Relaxed structures from a DFT study of CHNH adsorbed on Si-terminated PtSi(011) (axes b < a < c)

They can include metastable forms and reference structures, such as a clean host or a free molecule. Learned potentials proposed many of the starting structures, and made any amorphous part.

A slab (CH2NPt48Si48), relaxed in rev-vdW-DF2 with the first 48 atoms held:
100
Lattice="13.2958 0 0 -5.9615 11.8844 0 0 0 25" pbc="T T F"
Si 6.135 1.099 6
Si 12.101 1.52 6
Si 1.321 4.07 6
Si 7.286 4.491 6
Si -3.494 7.041 6
Si 2.472 7.462 6
Si 4.988 10.012 6
Si -2.342 10.433 6
Pt 3.877 0.831 6.859
Pt 8.06 2.352 6.859
Pt -0.938 3.802 6.859
Pt 3.245 5.323 6.859
Pt 7.544 6.773 6.859
Pt -1.569 8.294 6.859
Pt 2.729 9.744 6.859
Pt 6.912 11.265 6.859
Pt 10.164 0.376 7.21
Pt 1.167 1.826 7.21
Pt 5.35 3.347 7.21
Pt 9.648 4.797 7.21
Pt 0.535 6.318 7.21
Pt 4.834 7.768 7.21
Pt -4.279 9.289 7.21
Pt 0.019 10.739 7.21
Si 7.906 0.108 8.069
Si 10.422 2.658 8.069
Si 3.091 3.079 8.069
Si 5.607 5.629 8.069
Si -1.723 6.051 8.069
Si 0.793 8.601 8.069
Si 6.758 9.022 8.069
Si -4.021 11.572 8.069
Si 4.608 0.151 9.099
Si 7.124 2.701 9.099
Si -0.206 3.122 9.099
Si 2.31 5.672 9.099
Si 8.275 6.093 9.099
Si -2.505 8.643 9.099
Si 3.461 9.065 9.099
Si 5.977 11.615 9.099
Pt 0.567 0.984 9.958
Pt 4.866 2.433 9.958
Pt 9.049 3.955 9.958
Pt 0.051 5.405 9.958
Pt 4.234 6.926 9.958
Pt 8.533 8.376 9.958
Pt -0.58 9.897 9.958
Pt 3.719 11.347 9.958
Pt -2.688 6.447 10.234
Pt 6.957 0.473 10.27
Pt 11.157 1.944 10.254
Pt 2.146 3.437 10.26
Pt 6.355 4.934 10.262
Pt 1.539 7.896 10.301
Pt 5.806 9.391 10.266
Pt -3.267 10.88 10.266
Si -1.948 4.272 10.97
Si 2.86 1.294 11.115
Si 4.125 4.611 11.133
Si 6.498 7.244 11.117
Si -0.692 7.595 11.135
Si 1.698 10.211 11.135
Si 7.802 10.542 11.126
Si 8.928 1.637 11.175
Si -0.422 1.162 12.256
Si 5.572 1.657 12.31
Si 7.996 4.191 12.285
Si 0.751 4.601 12.272
Si 3.18 7.168 12.313
Si 9.188 7.607 12.272
Si -1.557 10.145 12.29
Si 4.362 10.561 12.307
Pt 10.012 5.388 12.855
Pt 1.551 2.407 13.025
Pt -1.219 3.351 12.995
Pt 5.188 8.374 13.035
Pt 10.52 0.971 13.095
Pt 5.706 3.958 13.076
Pt -3.889 9.89 13.054
Pt 0.418 11.375 13.063
Pt 3.594 0.421 13.196
Pt 3.019 4.876 13.225
Pt 7.23 6.378 13.193
Pt 0.848 6.84 13.208
Pt -1.78 7.864 13.234
Pt 2.39 9.317 13.23
Pt 6.687 10.798 13.208
Pt 7.888 1.972 13.337
Si 9.907 3.266 14.148
Si -1.176 5.611 14.054
Si 1.306 0.157 14.16
Si 3.801 2.702 14.166
Si 4.951 6.144 14.175
Si 7.481 8.655 14.172
Si 0.128 9.111 14.207
Si 2.671 11.632 14.18
C 10.728 3.898 15.748
N -1.671 4.894 15.713
H -1.279 5.207 16.604
H 10.511 3.492 16.745

A slab (CH2NPt48Si48), relaxed in rev-vdW-DF2 with the first 48 atoms held:
100
Lattice="13.2958 0 0 -5.9615 11.8844 0 0 0 25" pbc="T T F"
Si 6.135 1.099 6
Si 12.101 1.52 6
Si 1.321 4.07 6
Si 7.286 4.491 6
Si -3.494 7.041 6
Si 2.472 7.462 6
Si 4.988 10.012 6
Si -2.342 10.433 6
Pt 3.877 0.831 6.859
Pt 8.06 2.352 6.859
Pt -0.938 3.802 6.859
Pt 3.245 5.323 6.859
Pt 7.544 6.773 6.859
Pt -1.569 8.294 6.859
Pt 2.729 9.744 6.859
Pt 6.912 11.265 6.859
Pt 10.164 0.376 7.21
Pt 1.167 1.826 7.21
Pt 5.35 3.347 7.21
Pt 9.648 4.797 7.21
Pt 0.535 6.318 7.21
Pt 4.834 7.768 7.21
Pt -4.279 9.289 7.21
Pt 0.019 10.739 7.21
Si 7.906 0.108 8.069
Si 10.422 2.658 8.069
Si 3.091 3.079 8.069
Si 5.607 5.629 8.069
Si -1.723 6.051 8.069
Si 0.793 8.601 8.069
Si 6.758 9.022 8.069
Si -4.021 11.572 8.069
Si 4.608 0.151 9.099
Si 7.124 2.701 9.099
Si -0.206 3.122 9.099
Si 2.31 5.672 9.099
Si 8.275 6.093 9.099
Si -2.505 8.643 9.099
Si 3.461 9.065 9.099
Si 5.977 11.615 9.099
Pt 0.567 0.984 9.958
Pt 4.866 2.433 9.958
Pt 9.049 3.955 9.958
Pt 0.051 5.405 9.958
Pt 4.234 6.926 9.958
Pt 8.533 8.376 9.958
Pt -0.58 9.897 9.958
Pt 3.719 11.347 9.958
Pt 11.158 1.958 10.243
Pt 6.951 0.469 10.259
Pt 2.142 3.441 10.258
Pt 6.359 4.932 10.258
Pt -2.681 6.432 10.256
Pt 1.54 7.899 10.285
Pt 5.806 9.388 10.264
Pt -3.266 10.882 10.267
Si -1.94 4.265 11.037
Si 2.854 1.298 11.118
Si 4.127 4.611 11.126
Si 6.502 7.241 11.114
Si -0.689 7.596 11.129
Si 1.695 10.211 11.132
Si 7.802 10.548 11.12
Si 8.917 1.65 11.158
Si -0.436 1.181 12.264
Si 5.573 1.655 12.311
Si 8.023 4.199 12.284
Si 0.711 4.585 12.288
Si 3.195 7.158 12.3
Si 9.19 7.614 12.272
Si -1.558 10.157 12.286
Si 4.364 10.529 12.292
Pt 10.005 5.414 12.925
Pt 10.494 0.94 13.005
Pt 1.55 2.403 13.024
Pt 5.195 8.358 13.038
Pt -1.258 3.325 13.105
Pt 5.713 3.963 13.055
Pt 0.856 6.865 13.137
Pt -3.89 9.896 13.053
Pt 0.416 11.37 13.057
Pt 3.592 0.428 13.199
Pt 3.009 4.87 13.208
Pt 7.233 6.385 13.193
Pt -1.783 7.891 13.222
Pt 2.398 9.308 13.217
Pt 6.683 10.792 13.194
Pt 7.875 1.968 13.303
Si 1.292 0.157 14.146
Si -1.124 5.671 14.054
Si 2.68 11.633 14.132
Si 3.807 2.715 14.156
Si 4.95 6.122 14.17
Si 7.484 8.661 14.173
Si 0.137 9.113 14.193
Si 9.853 3.318 14.265
C 11.443 3.519 15.335
N -1.29 4.786 15.573
H 11.709 2.74 16.06
H -0.986 5.034 16.515

A slab (CH2NPt48Si48), relaxed in rev-vdW-DF2 with the first 48 atoms held:
100
Lattice="13.2958 0 0 -5.9615 11.8844 0 0 0 25" pbc="T T F"
Si 6.135 1.099 6
Si 12.101 1.52 6
Si 1.321 4.07 6
Si 7.286 4.491 6
Si -3.494 7.041 6
Si 2.472 7.462 6
Si 4.988 10.012 6
Si -2.342 10.433 6
Pt 3.877 0.831 6.859
Pt 8.06 2.352 6.859
Pt -0.938 3.802 6.859
Pt 3.245 5.323 6.859
Pt 7.544 6.773 6.859
Pt -1.569 8.294 6.859
Pt 2.729 9.744 6.859
Pt 6.912 11.265 6.859
Pt 10.164 0.376 7.21
Pt 1.167 1.826 7.21
Pt 5.35 3.347 7.21
Pt 9.648 4.797 7.21
Pt 0.535 6.318 7.21
Pt 4.834 7.768 7.21
Pt -4.279 9.289 7.21
Pt 0.019 10.739 7.21
Si 7.906 0.108 8.069
Si 10.422 2.658 8.069
Si 3.091 3.079 8.069
Si 5.607 5.629 8.069
Si -1.723 6.051 8.069
Si 0.793 8.601 8.069
Si 6.758 9.022 8.069
Si -4.021 11.572 8.069
Si 4.608 0.151 9.099
Si 7.124 2.701 9.099
Si -0.206 3.122 9.099
Si 2.31 5.672 9.099
Si 8.275 6.093 9.099
Si -2.505 8.643 9.099
Si 3.461 9.065 9.099
Si 5.977 11.615 9.099
Pt 0.567 0.984 9.958
Pt 4.866 2.433 9.958
Pt 9.049 3.955 9.958
Pt 0.051 5.405 9.958
Pt 4.234 6.926 9.958
Pt 8.533 8.376 9.958
Pt -0.58 9.897 9.958
Pt 3.719 11.347 9.958
Pt 6.921 0.471 10.294
Pt 11.17 1.954 10.295
Pt 2.139 3.452 10.268
Pt 6.36 4.942 10.267
Pt -2.669 6.419 10.272
Pt 1.536 7.893 10.261
Pt 5.814 9.383 10.256
Pt -3.268 10.877 10.259
Si 1.726 10.209 11.013
Si 2.832 1.304 11.107
Si 8.94 1.646 11.12
Si -1.965 4.274 11.124
Si 4.13 4.607 11.128
Si 6.528 7.24 11.115
Si -0.687 7.579 11.149
Si 7.799 10.554 11.128
Si -0.467 1.225 12.311
Si 5.528 1.695 12.269
Si 8.085 4.234 12.29
Si 0.707 4.617 12.294
Si 3.257 7.118 12.258
Si 9.234 7.614 12.295
Si -1.594 10.155 12.282
Si 4.425 10.542 12.268
Pt 1.529 2.441 13.035
Pt 5.744 3.974 13.046
Pt 5.241 8.351 13.024
Pt 2.465 9.294 13.029
Pt 0.37 11.428 13.015
Pt 10.064 5.459 13.055
Pt 0.907 6.892 13.104
Pt -3.899 9.907 13.07
Pt 3.559 0.456 13.181
Pt 10.495 0.912 13.203
Pt 7.867 1.967 13.196
Pt -1.263 3.378 13.207
Pt 3.026 4.874 13.218
Pt 7.274 6.379 13.2
Pt 6.701 10.82 13.219
Pt -1.729 7.918 13.28
Si 0.289 9.114 14.146
Si 2.579 11.58 14.071
Si 1.295 0.199 14.174
Si 3.817 2.727 14.17
Si 9.77 3.189 14.192
Si -1.002 5.672 14.171
Si 4.982 6.117 14.158
Si 7.492 8.658 14.173
C 0.418 10.749 15.133
N 1.723 11.177 15.555
H -0.418 11.116 15.742
H 2.008 11.068 16.527
